Relaxed surfaces of Sr2La2O5 (R-3m)

Miller indices refer to the conventional cell with roughly a = 3.8 Å, c = 34.9 Å. A slab's termination, or an adsorbate's site, needn't be the most stable one. Unless it was free, the lattice is the bulk crystal's, which may come from another functional.

A (0001) slab (6 La, 15 O and 6 Sr atoms), relaxed in r2SCAN with the first 9 atoms held:
27
Lattice="0 6.6284 0 -5.7403 3.3142 0 0 0 25.9255" pbc="T T F"
O -1.921 3.316 6.598
O -3.835 6.63 6.6
O -0.007 6.63 6.599
La -0.005 2.21 7.277
La -1.918 5.525 7.275
La -3.831 8.839 7.277
O -1.918 1.108 8.862
O -3.831 4.42 8.862
O -0.005 4.421 8.863
Sr -0.005 0.002 10.274
Sr -1.919 3.316 10.274
Sr -3.831 6.63 10.274
O -3.831 2.213 11.713
O -0.005 2.213 11.713
O -1.919 5.528 11.714
Sr -1.918 1.107 13.154
Sr -3.832 4.421 13.152
Sr -0.005 4.422 13.151
O -0.003 0.005 14.562
O -1.917 3.32 14.564
O -3.832 6.634 14.563
La -3.831 2.214 16.149
La -0.004 2.215 16.149
La -1.918 5.528 16.149
O -1.916 1.11 16.824
O -3.829 4.424 16.825
O -0.003 4.424 16.826
